Relaxed structures from a DFT study of pyridine adsorbed on hydroxylated monoclinic ZrO2(-111), with 4.5 bridging OH per nm²

They can include metastable forms and reference structures, such as a clean host or a free molecule. Learned potentials proposed many of the starting structures, and made any amorphous part.

A slab (C5H17NO78Zr36), relaxed in r2SCAN+rVV10 with the first 45 atoms held:
137
Lattice="11.9703 0 0 -4.9808 11.1149 0 0 0 30" pbc="T T F"
H 0.136 2.003 6.001
H 6.455 5.707 6.001
H 0.808 9.414 6
H 7.439 2.71 6.131
H 1.79 6.416 6.131
H -3.862 10.115 6.135
O -0.314 2.757 6.399
O 6.005 6.461 6.4
O 0.357 10.167 6.4
O 7.946 3.331 6.665
O 2.297 7.037 6.664
O -3.355 10.739 6.665
O 10.665 0.424 7.316
O 5.014 4.129 7.315
O -0.636 7.834 7.316
O 4.15 0.677 7.63
O 8.146 0.699 7.563
Zr 9.684 2.355 7.648
O -1.501 4.382 7.631
O 2.496 4.404 7.561
Zr 4.033 6.059 7.648
O -3.154 8.109 7.562
O 4.819 8.087 7.63
Zr -1.617 9.764 7.648
Zr 3.741 2.632 8.046
Zr -1.91 6.337 8.046
Zr 4.411 10.042 8.046
Zr 6.226 0.108 8.101
Zr 0.575 3.813 8.1
Zr 6.894 7.518 8.101
O 1.75 2.014 8.175
O 8.07 5.719 8.178
O 2.42 9.424 8.178
Zr 0.501 0.4 8.405
Zr 6.821 4.106 8.405
Zr 1.17 7.811 8.405
O 5.89 2.14 8.743
O 0.24 5.845 8.743
O 6.559 9.55 8.743
O -0.659 2.231 9.026
O 5.661 5.936 9.027
O 0.01 9.641 9.027
O 8.57 3.07 9.241
O 2.919 6.775 9.241
O -2.731 10.48 9.24
O 3.788 3.012 9.98
O -1.864 6.691 9.999
O 4.473 10.423 9.986
O 6.676 0.179 10.303
O 1.025 3.907 10.313
O 7.36 7.592 10.331
O 0.244 0.31 10.544
O 6.568 4.028 10.538
O 0.91 7.721 10.543
Zr 5.559 2.029 10.839
Zr -0.094 5.734 10.846
Zr 6.232 9.441 10.855
O 4.922 7.881 11.028
O 4.251 0.465 11.051
O -1.404 4.164 11.07
Zr -0.272 2.334 11.157
Zr 6.039 6.038 11.171
Zr 0.389 9.738 11.167
Zr 8.613 3.532 11.287
Zr 2.969 7.272 11.259
Zr -2.679 10.953 11.255
O 9.753 1.726 11.434
O 4.081 5.455 11.396
O -1.574 9.122 11.391
Zr 8.421 0.162 11.566
Zr 2.778 3.882 11.573
Zr -2.877 7.556 11.606
O 1.796 1.871 11.861
O 8.099 5.541 11.929
O 2.456 9.29 11.884
O 7.294 1.988 12.061
O 1.65 5.71 12.12
O -4.001 9.396 12.125
O 4.571 2.992 12.399
O 5.226 10.323 12.444
O -1.093 6.607 12.455
O -0.199 2.803 13.189
O 6.086 6.488 13.202
O 0.41 10.116 13.185
O 3.335 7.374 13.403
O -2.323 11.053 13.394
O 8.912 3.595 13.523
O 8.122 0.052 13.657
O 2.449 3.745 13.672
O -3.226 7.431 13.708
Zr 1.552 1.756 14.004
Zr 2.169 9.2 14.04
Zr 7.816 5.457 14.06
O 0.254 0.183 14.296
Zr 2.152 5.796 14.331
Zr -3.556 9.476 14.339
O 5.669 1.409 14.441
Zr 7.674 1.978 14.41
Zr 4.57 3.235 14.356
Zr -1.05 6.957 14.395
O 0.951 7.579 14.361
Zr 5.247 10.716 14.386
O 6.602 3.835 14.595
Zr -1.251 3.561 14.764
O 4.179 5.221 14.795
Zr 4.97 7.287 14.783
O -1.482 8.894 14.806
O 6.473 8.905 14.8
Zr -0.69 10.941 14.771
O 0.213 5.179 14.856
O 9.807 1.599 14.971
O -2.324 5.422 15.1
O 3.988 9.215 15.117
O 3.299 1.778 15.153
O 0.497 2.553 15.731
O 1.098 10.12 15.735
O 6.658 6.299 15.795
O 3.067 6.866 16.049
O -2.656 10.543 16.027
H 1.617 10.863 16.122
H 1.009 3.183 16.247
H 6.333 5.492 16.214
H 1.889 0.203 16.399
O 7.463 1.398 16.371
H 2.621 7.629 16.436
H 8.296 1.323 16.845
N 10.096 3.466 17.162
H 9.072 5.247 17.182
H 11.065 1.663 17.315
C 10.424 2.357 17.844
C 9.312 4.368 17.767
C 9.976 2.107 19.129
C 8.822 4.193 19.053
H 8.185 4.952 19.487
H 10.266 1.193 19.629
C 9.153 3.041 19.746
H 8.778 2.87 20.749

A slab (C5H17NO78Zr36), relaxed in r2SCAN+rVV10 with the first 45 atoms held:
137
Lattice="11.9703 0 0 -4.9808 11.1149 0 0 0 30" pbc="T T F"
H 0.136 2.003 6.001
H 6.455 5.707 6.001
H 0.808 9.414 6
H 7.439 2.71 6.131
H 1.79 6.416 6.131
H -3.862 10.115 6.135
O -0.314 2.757 6.399
O 6.005 6.461 6.4
O 0.357 10.167 6.4
O 7.946 3.331 6.665
O 2.297 7.037 6.664
O -3.355 10.739 6.665
O 10.665 0.424 7.316
O 5.014 4.129 7.315
O -0.636 7.834 7.316
O 4.15 0.677 7.63
O 8.146 0.699 7.563
Zr 9.684 2.355 7.648
O -1.501 4.382 7.631
O 2.496 4.404 7.561
Zr 4.033 6.059 7.648
O -3.154 8.109 7.562
O 4.819 8.087 7.63
Zr -1.617 9.764 7.648
Zr 3.741 2.632 8.046
Zr -1.91 6.337 8.046
Zr 4.411 10.042 8.046
Zr 6.226 0.108 8.101
Zr 0.575 3.813 8.1
Zr 6.894 7.518 8.101
O 1.75 2.014 8.175
O 8.07 5.719 8.178
O 2.42 9.424 8.178
Zr 0.501 0.4 8.405
Zr 6.821 4.106 8.405
Zr 1.17 7.811 8.405
O 5.89 2.14 8.743
O 0.24 5.845 8.743
O 6.559 9.55 8.743
O -0.659 2.231 9.026
O 5.661 5.936 9.027
O 0.01 9.641 9.027
O 8.57 3.07 9.241
O 2.919 6.775 9.241
O -2.731 10.48 9.24
O 3.799 3.01 9.988
O -1.85 6.723 9.984
O 4.465 10.427 9.996
O 6.694 0.196 10.327
O 1.037 3.899 10.313
O 7.349 7.611 10.32
O 0.242 0.318 10.545
O 6.561 4.015 10.546
O 0.913 7.727 10.546
Zr 5.569 2.025 10.844
Zr -0.087 5.734 10.842
Zr 6.213 9.453 10.869
O 4.248 0.464 11.005
O -1.405 4.171 11
O 4.91 7.872 11.013
Zr -0.281 2.339 11.164
Zr 6.037 6.046 11.162
Zr 0.392 9.755 11.17
Zr 8.621 3.558 11.255
Zr 2.967 7.258 11.261
Zr -2.679 10.969 11.256
O 9.745 1.732 11.423
O 4.09 5.427 11.417
O -1.555 9.138 11.421
Zr 8.451 0.148 11.617
Zr 2.775 3.861 11.583
Zr -2.878 7.573 11.572
O 1.776 1.875 11.884
O 8.095 5.586 11.869
O 2.447 9.283 11.896
O 7.31 1.991 12.122
O 1.648 5.694 12.11
O -3.993 9.411 12.105
O 4.538 2.873 12.441
O -1.112 6.583 12.437
O 5.209 10.29 12.478
O -0.213 2.865 13.182
O 6.094 6.534 13.188
O 0.441 10.254 13.198
O 8.99 3.69 13.386
O 3.338 7.348 13.392
O -2.303 11.077 13.392
O 8.09 0.046 13.733
O 2.448 3.753 13.692
O -3.204 7.461 13.675
Zr 1.521 1.778 14.021
Zr 7.845 5.491 14.007
Zr 2.197 9.187 14.026
O 0.262 0.183 14.237
O 6.582 3.89 14.242
Zr 7.755 2.099 14.308
Zr 2.115 5.787 14.326
O 0.936 7.589 14.26
Zr -3.542 9.498 14.299
Zr 4.595 3.257 14.377
Zr -1.052 6.976 14.37
Zr 5.266 10.688 14.493
O 9.827 1.57 14.747
Zr -1.345 3.571 14.751
O 4.191 5.216 14.8
Zr 4.966 7.235 14.77
O -1.468 8.931 14.797
O 6.524 8.873 14.835
Zr -0.686 10.95 14.783
O 5.839 1.5 14.878
O 0.188 5.202 14.865
O 3.315 1.759 15.121
O -2.33 5.484 15.115
O 3.987 9.132 15.11
O 0.371 2.568 15.764
O 6.716 6.258 15.767
O 1.055 9.976 15.771
O 8.623 3.158 16.036
O 2.984 6.824 16.039
O -2.689 10.539 16.031
H 7.256 6.898 16.242
H 0.886 3.207 16.268
H 1.567 10.631 16.258
H 1.827 0.177 16.414
H 8.156 3.91 16.419
H 2.531 7.584 16.42
N 5.654 10.889 16.962
H 9.653 1.589 17.07
H 6.666 9.11 17.054
C 10.197 0.845 17.64
C 6.331 9.954 17.643
C 10.422 1.015 18.998
C 6.608 10.053 18.996
H 10.042 1.9 19.492
H 7.173 9.27 19.485
C 11.137 0.05 19.691
H 11.339 0.16 20.75

A slab (C5H17NO78Zr36), relaxed in r2SCAN+rVV10 with the first 45 atoms held:
137
Lattice="11.9703 0 0 -4.9808 11.1149 0 0 0 30" pbc="T T F"
H 0.136 2.003 6.001
H 6.455 5.707 6.001
H 0.808 9.414 6
H 7.439 2.71 6.131
H 1.79 6.416 6.131
H -3.862 10.115 6.135
O -0.314 2.757 6.399
O 6.005 6.461 6.4
O 0.357 10.167 6.4
O 7.946 3.331 6.665
O 2.297 7.037 6.664
O -3.355 10.739 6.665
O 10.665 0.424 7.316
O 5.014 4.129 7.315
O -0.636 7.834 7.316
O 4.15 0.677 7.63
O 8.146 0.699 7.563
Zr 9.684 2.355 7.648
O -1.501 4.382 7.631
O 2.496 4.404 7.561
Zr 4.033 6.059 7.648
O -3.154 8.109 7.562
O 4.819 8.087 7.63
Zr -1.617 9.764 7.648
Zr 3.741 2.632 8.046
Zr -1.91 6.337 8.046
Zr 4.411 10.042 8.046
Zr 6.226 0.108 8.101
Zr 0.575 3.813 8.1
Zr 6.894 7.518 8.101
O 1.75 2.014 8.175
O 8.07 5.719 8.178
O 2.42 9.424 8.178
Zr 0.501 0.4 8.405
Zr 6.821 4.106 8.405
Zr 1.17 7.811 8.405
O 5.89 2.14 8.743
O 0.24 5.845 8.743
O 6.559 9.55 8.743
O -0.659 2.231 9.026
O 5.661 5.936 9.027
O 0.01 9.641 9.027
O 8.57 3.07 9.241
O 2.919 6.775 9.241
O -2.731 10.48 9.24
O 3.797 3.01 9.988
O -1.854 6.722 9.986
O 4.467 10.423 9.991
O 6.688 0.197 10.322
O 1.035 3.896 10.313
O 7.352 7.609 10.318
O 0.243 0.316 10.545
O 6.561 4.019 10.545
O 0.91 7.726 10.547
Zr 5.563 2.03 10.844
Zr -0.089 5.734 10.842
Zr 6.228 9.443 10.849
O 4.248 0.463 11.014
O -1.405 4.168 11.005
O 4.913 7.875 11.013
Zr -0.283 2.339 11.168
Zr 6.034 6.046 11.166
Zr 0.388 9.751 11.174
Zr 8.62 3.56 11.258
Zr 2.966 7.262 11.265
Zr -2.679 10.966 11.264
O 9.742 1.729 11.42
O 4.09 5.429 11.417
O -1.556 9.136 11.425
Zr 8.43 0.157 11.593
Zr 2.774 3.862 11.582
Zr -2.878 7.57 11.582
O 1.778 1.872 11.886
O 8.092 5.584 11.878
O 2.444 9.287 11.888
O 7.304 1.996 12.114
O 1.648 5.691 12.104
O -3.996 9.41 12.112
O 4.54 2.884 12.439
O -1.12 6.577 12.435
O 5.218 10.298 12.451
O -0.215 2.847 13.19
O 6.091 6.54 13.193
O 0.44 10.25 13.208
O 8.989 3.674 13.389
O 3.34 7.348 13.39
O -2.301 11.076 13.405
O 8.097 0.048 13.695
O 2.449 3.752 13.691
O -3.206 7.46 13.684
Zr 1.532 1.779 14.025
Zr 7.845 5.49 14.018
Zr 2.191 9.19 14.033
O 0.931 7.575 14.217
O 0.271 0.184 14.282
Zr 7.759 2.086 14.312
O 6.587 3.891 14.261
Zr 2.109 5.785 14.32
Zr -3.527 9.499 14.324
Zr 4.598 3.261 14.379
Zr -1.053 6.969 14.372
Zr 5.271 10.672 14.401
O 5.835 1.504 14.845
O 9.841 1.54 14.753
Zr -1.351 3.551 14.768
O 4.187 5.222 14.815
Zr 4.969 7.239 14.777
O -1.468 8.921 14.802
Zr -0.659 10.952 14.807
O 0.189 5.194 14.871
O 6.527 8.895 14.857
O 3.322 1.764 15.129
O -2.33 5.472 15.114
O 4.002 9.147 15.078
O 0.379 2.561 15.778
O 6.717 6.277 15.77
O 1.07 9.955 15.752
O 8.653 3.142 16.031
O 2.953 6.841 16.029
O -2.649 10.545 16.051
H 7.231 6.951 16.229
H 0.887 3.216 16.27
H 1.896 0.206 16.421
H 8.199 3.896 16.424
H 2.476 7.595 16.394
H 1.585 10.293 16.509
H 11.094 0.76 17.188
H 8.666 1.18 17.188
C 9.039 0.203 17.479
C 5.432 11.081 17.482
N 3.15 10.396 17.819
H 6.951 9.61 17.884
C 5.889 9.829 17.878
C 3.608 9.202 18.201
C 4.957 8.871 18.253
H 2.857 8.467 18.479
H 5.258 7.88 18.572

A slab (C5H17NO78Zr36), relaxed in r2SCAN+rVV10 with the first 45 atoms held:
137
Lattice="11.9703 0 0 -4.9808 11.1149 0 0 0 30" pbc="T T F"
H 0.136 2.003 6.001
H 6.455 5.707 6.001
H 0.808 9.414 6
H 7.439 2.71 6.131
H 1.79 6.416 6.131
H -3.862 10.115 6.135
O -0.314 2.757 6.399
O 6.005 6.461 6.4
O 0.357 10.167 6.4
O 7.946 3.331 6.665
O 2.297 7.037 6.664
O -3.355 10.739 6.665
O 10.665 0.424 7.316
O 5.014 4.129 7.315
O -0.636 7.834 7.316
O 4.15 0.677 7.63
O 8.146 0.699 7.563
Zr 9.684 2.355 7.648
O -1.501 4.382 7.631
O 2.496 4.404 7.561
Zr 4.033 6.059 7.648
O -3.154 8.109 7.562
O 4.819 8.087 7.63
Zr -1.617 9.764 7.648
Zr 3.741 2.632 8.046
Zr -1.91 6.337 8.046
Zr 4.411 10.042 8.046
Zr 6.226 0.108 8.101
Zr 0.575 3.813 8.1
Zr 6.894 7.518 8.101
O 1.75 2.014 8.175
O 8.07 5.719 8.178
O 2.42 9.424 8.178
Zr 0.501 0.4 8.405
Zr 6.821 4.106 8.405
Zr 1.17 7.811 8.405
O 5.89 2.14 8.743
O 0.24 5.845 8.743
O 6.559 9.55 8.743
O -0.659 2.231 9.026
O 5.661 5.936 9.027
O 0.01 9.641 9.027
O 8.57 3.07 9.241
O 2.919 6.775 9.241
O -2.731 10.48 9.24
O 3.799 3.009 9.988
O -1.85 6.723 9.985
O 4.465 10.427 9.995
O 6.694 0.196 10.327
O 1.037 3.899 10.313
O 7.349 7.611 10.32
O 0.242 0.318 10.544
O 6.561 4.015 10.546
O 0.913 7.727 10.546
Zr 5.568 2.025 10.844
Zr -0.087 5.734 10.842
Zr 6.213 9.453 10.869
O 4.248 0.464 11.006
O -1.405 4.171 11
O 4.91 7.872 11.013
Zr -0.282 2.339 11.164
Zr 6.036 6.046 11.162
Zr 0.392 9.755 11.17
Zr 8.621 3.559 11.255
Zr 2.967 7.258 11.261
Zr -2.679 10.969 11.256
O 9.745 1.732 11.423
O 4.09 5.427 11.416
O -1.555 9.138 11.421
Zr 8.45 0.148 11.617
Zr 2.775 3.861 11.583
Zr -2.878 7.573 11.572
O 1.776 1.875 11.884
O 8.095 5.585 11.869
O 2.447 9.283 11.896
O 7.31 1.991 12.123
O 1.648 5.694 12.11
O -3.993 9.411 12.105
O 4.539 2.873 12.441
O -1.112 6.583 12.437
O 5.209 10.29 12.477
O -0.213 2.864 13.182
O 6.093 6.533 13.187
O 0.44 10.253 13.197
O 8.989 3.69 13.386
O 3.336 7.347 13.392
O -2.303 11.077 13.392
O 8.09 0.046 13.733
O 2.447 3.752 13.692
O -3.204 7.461 13.675
Zr 1.521 1.778 14.02
Zr 7.844 5.491 14.007
Zr 2.197 9.187 14.026
O 0.262 0.183 14.238
O 6.582 3.889 14.245
Zr 7.756 2.098 14.308
Zr 2.114 5.786 14.325
O 0.935 7.589 14.261
Zr -3.543 9.498 14.3
Zr 4.595 3.256 14.377
Zr -1.053 6.976 14.37
Zr 5.266 10.687 14.492
O 9.827 1.569 14.746
Zr -1.346 3.571 14.751
O 4.19 5.215 14.8
Zr 4.965 7.234 14.77
O -1.469 8.931 14.797
O 6.525 8.873 14.836
Zr -0.687 10.949 14.784
O 5.839 1.499 14.878
O 0.188 5.201 14.865
O 3.315 1.759 15.121
O -2.33 5.484 15.115
O 3.987 9.13 15.108
O 0.37 2.568 15.764
O 6.716 6.259 15.767
O 1.055 9.976 15.77
O 8.628 3.159 16.035
O 2.985 6.823 16.038
O -2.688 10.539 16.031
H 7.256 6.903 16.237
H 0.885 3.208 16.268
H 1.566 10.634 16.255
H 1.827 0.177 16.415
H 8.164 3.913 16.418
H 2.53 7.582 16.421
N 5.62 10.871 16.964
H 9.645 1.583 17.067
H 6.599 9.074 17.061
C 10.147 0.818 17.646
C 6.246 9.907 17.655
C 10.3 0.947 19.019
C 6.449 9.965 19.023
H 9.907 1.826 19.514
H 6.971 9.158 19.521
C 5.976 11.065 19.723
H 11.097 0.027 20.795

A slab (C5H17NO78Zr36), relaxed in r2SCAN+rVV10 with the first 45 atoms held:
137
Lattice="11.9703 0 0 -4.9808 11.1149 0 0 0 30" pbc="T T F"
H 0.136 2.003 6.001
H 6.455 5.707 6.001
H 0.808 9.414 6
H 7.439 2.71 6.131
H 1.79 6.416 6.131
H -3.862 10.115 6.135
O -0.314 2.757 6.399
O 6.005 6.461 6.4
O 0.357 10.167 6.4
O 7.946 3.331 6.665
O 2.297 7.037 6.664
O -3.355 10.739 6.665
O 10.665 0.424 7.316
O 5.014 4.129 7.315
O -0.636 7.834 7.316
O 4.15 0.677 7.63
O 8.146 0.699 7.563
Zr 9.684 2.355 7.648
O -1.501 4.382 7.631
O 2.496 4.404 7.561
Zr 4.033 6.059 7.648
O -3.154 8.109 7.562
O 4.819 8.087 7.63
Zr -1.617 9.764 7.648
Zr 3.741 2.632 8.046
Zr -1.91 6.337 8.046
Zr 4.411 10.042 8.046
Zr 6.226 0.108 8.101
Zr 0.575 3.813 8.1
Zr 6.894 7.518 8.101
O 1.75 2.014 8.175
O 8.07 5.719 8.178
O 2.42 9.424 8.178
Zr 0.501 0.4 8.405
Zr 6.821 4.106 8.405
Zr 1.17 7.811 8.405
O 5.89 2.14 8.743
O 0.24 5.845 8.743
O 6.559 9.55 8.743
O -0.659 2.231 9.026
O 5.661 5.936 9.027
O 0.01 9.641 9.027
O 8.57 3.07 9.241
O 2.919 6.775 9.241
O -2.731 10.48 9.24
O 3.797 3.009 9.989
O -1.852 6.718 9.986
O 4.465 10.422 9.99
O 6.687 0.196 10.32
O 1.035 3.898 10.316
O 7.352 7.607 10.32
O 0.242 0.316 10.544
O 6.561 4.019 10.546
O 0.912 7.724 10.546
Zr 5.563 2.03 10.845
Zr -0.087 5.734 10.843
Zr 6.227 9.444 10.849
O 4.247 0.463 11.01
O -1.405 4.169 11.009
O 4.917 7.873 11.023
Zr -0.285 2.34 11.168
Zr 6.036 6.046 11.177
Zr 0.388 9.75 11.169
Zr 8.617 3.561 11.262
Zr 2.969 7.257 11.265
Zr -2.679 10.967 11.257
O 9.74 1.731 11.417
O 4.09 5.426 11.416
O -1.557 9.136 11.419
Zr 8.43 0.16 11.591
Zr 2.775 3.861 11.585
Zr -2.875 7.567 11.579
O 1.776 1.872 11.885
O 8.093 5.583 11.883
O 2.449 9.283 11.885
O 7.304 1.995 12.115
O 1.651 5.695 12.109
O -3.995 9.409 12.107
O 4.54 2.878 12.444
O -1.11 6.581 12.438
O 5.214 10.31 12.443
O -0.22 2.84 13.193
O 6.083 6.516 13.21
O 0.441 10.247 13.194
O 8.99 3.673 13.396
O 3.345 7.351 13.398
O -2.309 11.07 13.395
O 8.09 0.046 13.697
O 2.444 3.749 13.69
O -3.199 7.456 13.679
Zr 1.525 1.778 14.021
Zr 7.84 5.492 14.03
Zr 2.197 9.181 14.017
O 0.27 0.182 14.29
Zr 7.763 2.085 14.321
O 6.589 3.874 14.258
Zr 2.117 5.786 14.325
O 0.935 7.585 14.252
Zr -3.535 9.491 14.307
Zr 4.599 3.259 14.384
Zr -1.052 6.963 14.376
Zr 5.266 10.67 14.396
O 9.837 1.535 14.762
Zr -1.354 3.549 14.773
O 4.176 5.211 14.816
Zr 4.974 7.247 14.814
O -1.462 8.922 14.795
O 6.51 8.882 14.774
Zr -0.679 10.944 14.786
O 5.844 1.487 14.881
O 0.189 5.193 14.865
O 3.321 1.757 15.118
O -2.329 5.469 15.122
O 3.993 9.161 15.092
O 0.383 2.565 15.778
O 6.706 6.251 15.759
O 1.066 9.966 15.766
O 8.651 3.126 16.048
O 2.97 6.845 16.033
O -2.651 10.541 16.037
H 1.595 10.612 16.247
H 0.892 3.222 16.266
H 1.9 0.206 16.406
H 8.196 3.882 16.436
H 7.122 6.783 16.445
H 2.503 7.606 16.397
H 11.206 0.83 17.163
H 7.209 9.665 17.277
C 6.163 9.819 17.521
C 5.618 11.096 17.465
C 9.259 0.146 17.816
H 8.806 1.132 17.763
N 5.464 8.726 17.85
C 4.192 8.906 18.21
C 3.561 10.147 18.224
H 3.648 8.008 18.486
H 2.526 10.221 18.536

A slab (C5H17NO78Zr36), relaxed in r2SCAN+rVV10 with the first 45 atoms held:
137
Lattice="11.9703 0 0 -4.9808 11.1149 0 0 0 30" pbc="T T F"
H 0.136 2.003 6.001
H 6.455 5.707 6.001
H 0.808 9.414 6
H 7.439 2.71 6.131
H 1.79 6.416 6.131
H -3.862 10.115 6.135
O -0.314 2.757 6.399
O 6.005 6.461 6.4
O 0.357 10.167 6.4
O 7.946 3.331 6.665
O 2.297 7.037 6.664
O -3.355 10.739 6.665
O 10.665 0.424 7.316
O 5.014 4.129 7.315
O -0.636 7.834 7.316
O 4.15 0.677 7.63
O 8.146 0.699 7.563
Zr 9.684 2.355 7.648
O -1.501 4.382 7.631
O 2.496 4.404 7.561
Zr 4.033 6.059 7.648
O -3.154 8.109 7.562
O 4.819 8.087 7.63
Zr -1.617 9.764 7.648
Zr 3.741 2.632 8.046
Zr -1.91 6.337 8.046
Zr 4.411 10.042 8.046
Zr 6.226 0.108 8.101
Zr 0.575 3.813 8.1
Zr 6.894 7.518 8.101
O 1.75 2.014 8.175
O 8.07 5.719 8.178
O 2.42 9.424 8.178
Zr 0.501 0.4 8.405
Zr 6.821 4.106 8.405
Zr 1.17 7.811 8.405
O 5.89 2.14 8.743
O 0.24 5.845 8.743
O 6.559 9.55 8.743
O -0.659 2.231 9.026
O 5.661 5.936 9.027
O 0.01 9.641 9.027
O 8.57 3.07 9.241
O 2.919 6.775 9.241
O -2.731 10.48 9.24
O 3.796 3.006 9.989
O -1.854 6.719 9.987
O 4.466 10.423 9.99
O 6.687 0.198 10.323
O 1.034 3.895 10.314
O 7.353 7.608 10.317
O 0.243 0.315 10.546
O 6.562 4.019 10.544
O 0.91 7.725 10.547
Zr 5.563 2.03 10.843
Zr -0.089 5.734 10.844
Zr 6.228 9.443 10.849
O 4.249 0.463 11.021
O -1.404 4.168 11.012
O 4.912 7.876 11.015
Zr -0.283 2.338 11.167
Zr 6.035 6.046 11.164
Zr 0.388 9.75 11.174
Zr 8.619 3.561 11.26
Zr 2.965 7.26 11.265
Zr -2.68 10.963 11.265
O 9.739 1.732 11.418
O 4.09 5.428 11.414
O -1.556 9.134 11.421
Zr 8.43 0.159 11.593
Zr 2.774 3.862 11.584
Zr -2.877 7.569 11.583
O 1.781 1.868 11.888
O 8.092 5.583 11.881
O 2.443 9.284 11.889
O 7.301 2.002 12.122
O 1.649 5.689 12.107
O -3.996 9.407 12.112
O 4.552 2.896 12.437
O -1.116 6.579 12.438
O 5.215 10.306 12.444
O -0.214 2.836 13.189
O 6.097 6.536 13.186
O 0.435 10.24 13.209
O 8.97 3.678 13.396
O 3.344 7.341 13.392
O -2.31 11.066 13.409
O 8.089 0.049 13.691
O 2.451 3.746 13.69
O -3.207 7.454 13.685
Zr 1.526 1.769 14.025
Zr 7.846 5.503 14.025
Zr 2.184 9.19 14.033
O 0.936 7.569 14.23
O 0.269 0.175 14.305
Zr 7.766 2.087 14.319
Zr 2.119 5.78 14.33
Zr -3.534 9.487 14.335
Zr 4.594 3.246 14.379
O 6.596 3.889 14.353
Zr -1.048 6.964 14.377
Zr 5.262 10.67 14.394
O 9.839 1.538 14.73
O 5.832 1.493 14.838
Zr -1.345 3.551 14.769
O 4.19 5.203 14.84
Zr 4.975 7.265 14.766
O -1.466 8.916 14.797
O 6.5 8.874 14.788
Zr -0.665 10.943 14.809
O 0.198 5.188 14.875
O 3.317 1.757 15.13
O -2.322 5.462 15.107
O 3.987 9.161 15.081
O 0.378 2.557 15.778
O 6.661 6.27 15.781
O 1.067 9.954 15.756
O 2.971 6.844 16.033
O 8.717 3.131 16.051
O -2.645 10.535 16.053
H 6.303 5.473 16.189
H 0.886 3.209 16.273
H 1.9 0.196 16.425
H 2.497 7.6 16.396
H 8.32 3.909 16.457
H 1.586 10.304 16.504
H 11.147 0.707 17.148
H 8.731 1.183 17.202
C 5.473 11.04 17.447
C 9.086 0.194 17.477
H 6.964 9.52 17.79
C 5.91 9.772 17.817
N 3.182 10.407 17.829
C 4.963 8.836 18.207
C 3.622 9.2 18.193
H 5.251 7.835 18.507
H 2.86 8.482 18.484

A slab (H12O78Zr36), relaxed in r2SCAN+rVV10 with the first 45 atoms held:
126
Lattice="11.9703 0 0 -4.9808 11.1149 0 0 0 30" pbc="T T F"
H 0.136 2.003 6.001
H 6.455 5.707 6.001
H 0.808 9.414 6
H 7.439 2.71 6.131
H 1.79 6.416 6.131
H -3.862 10.115 6.135
O -0.314 2.757 6.399
O 6.005 6.461 6.4
O 0.357 10.167 6.4
O 7.946 3.331 6.665
O 2.297 7.037 6.664
O -3.355 10.739 6.665
O 10.665 0.424 7.316
O 5.014 4.129 7.315
O -0.636 7.834 7.316
O 4.15 0.677 7.63
O 8.146 0.699 7.563
Zr 9.684 2.355 7.648
O -1.501 4.382 7.631
O 2.496 4.404 7.561
Zr 4.033 6.059 7.648
O -3.154 8.109 7.562
O 4.819 8.087 7.63
Zr -1.617 9.764 7.648
Zr 3.741 2.632 8.046
Zr -1.91 6.337 8.046
Zr 4.411 10.042 8.046
Zr 6.226 0.108 8.101
Zr 0.575 3.813 8.1
Zr 6.894 7.518 8.101
O 1.75 2.014 8.175
O 8.07 5.719 8.178
O 2.42 9.424 8.178
Zr 0.501 0.4 8.405
Zr 6.821 4.106 8.405
Zr 1.17 7.811 8.405
O 5.89 2.14 8.743
O 0.24 5.845 8.743
O 6.559 9.55 8.743
O -0.659 2.231 9.026
O 5.661 5.936 9.027
O 0.01 9.641 9.027
O 8.57 3.07 9.241
O 2.919 6.775 9.241
O -2.731 10.48 9.24
O 3.786 3.012 9.98
O -1.862 6.698 10.002
O 4.476 10.427 9.988
O 6.676 0.179 10.302
O 1.027 3.906 10.309
O 7.361 7.595 10.335
O 0.245 0.307 10.541
O 6.568 4.031 10.539
O 0.911 7.723 10.547
Zr 5.558 2.029 10.84
Zr -0.097 5.734 10.85
Zr 6.23 9.44 10.86
O 4.249 0.464 11.05
O 4.921 7.883 11.027
Zr -0.268 2.327 11.125
O -1.407 4.165 11.05
Zr 6.04 6.041 11.176
Zr 0.391 9.74 11.17
Zr 8.609 3.539 11.286
Zr 2.968 7.274 11.261
Zr -2.676 10.95 11.259
O 9.759 1.73 11.438
O 4.081 5.456 11.399
O -1.572 9.12 11.4
Zr 8.423 0.166 11.569
Zr 2.778 3.883 11.576
Zr -2.876 7.551 11.616
O 1.792 1.868 11.867
O 8.097 5.548 11.933
O 2.457 9.298 11.887
O 7.292 1.985 12.055
O 1.65 5.709 12.117
O -3.998 9.392 12.131
O 4.567 2.991 12.402
O -1.1 6.589 12.473
O 5.229 10.328 12.454
O -0.182 2.848 13.143
O 6.09 6.501 13.204
O 0.414 10.13 13.187
O 3.332 7.382 13.4
O -2.321 11.061 13.398
O 8.905 3.597 13.489
O 8.139 0.071 13.666
O 2.444 3.745 13.677
O -3.22 7.423 13.729
Zr 1.563 1.76 14.016
Zr 2.166 9.205 14.045
Zr 7.82 5.459 14.08
O 0.247 0.207 14.275
Zr 2.15 5.807 14.329
Zr -3.557 9.482 14.343
O 5.665 1.416 14.448
Zr 7.665 1.991 14.417
Zr 4.567 3.245 14.36
Zr -1.059 6.946 14.419
O 0.943 7.586 14.358
Zr 5.247 10.731 14.398
O 6.599 3.841 14.585
Zr -1.232 3.546 14.659
O 0.217 5.185 14.843
O 4.177 5.23 14.781
Zr 4.969 7.294 14.782
O -1.478 8.897 14.801
O 6.467 8.933 14.789
Zr -0.689 10.941 14.779
O 9.809 1.664 15.007
O -2.319 5.369 15.136
O 3.99 9.224 15.112
O 3.293 1.785 15.161
O 0.429 2.579 15.735
O 1.1 10.125 15.735
O 6.67 6.336 15.777
O 3.071 6.876 16.041
O -2.666 10.545 16.019
H 1.62 10.864 16.13
H 0.954 3.211 16.237
H 6.419 5.593 16.336
H 1.872 0.183 16.428
O 7.47 1.389 16.363
H 2.631 7.631 16.448
H 8.295 1.339 16.855
